Relaxed crystal structures

Cs2MnWN4 (Cm), relaxed in r2SCAN:
{"group": "Cm", "cell": {"a": 10.265, "b": 6.044, "c": 10.318, "beta": 108.06}, "sites": [["Cs", "2a", 0, 0, 0], ["Cs", "2a", 0.1234, 0, 0.3705], ["Cs", "2a", 0.4971, 0, 0.4957], ["Cs", "2a", 0.6221, 0, 0.8742], ["Mn", "2a", 0.2485, 0, 0.7483], ["Mn", "2a", 0.75, 0, 0.2478], ["W", "2a", 0.3722, 0, 0.1191], ["W", "2a", 0.8746, 0, 0.6267], ["N", "2a", 0.0653, 0, 0.695], ["N", "2a", 0.3076, 0, 0.9248], ["N", "2a", 0.5613, 0, 0.1735], ["N", "2a", 0.8222, 0, 0.4407], ["N", "4b", 0.3054, 0.2424, 0.6847], ["N", "4b", 0.3083, 0.2445, 0.1872]]}
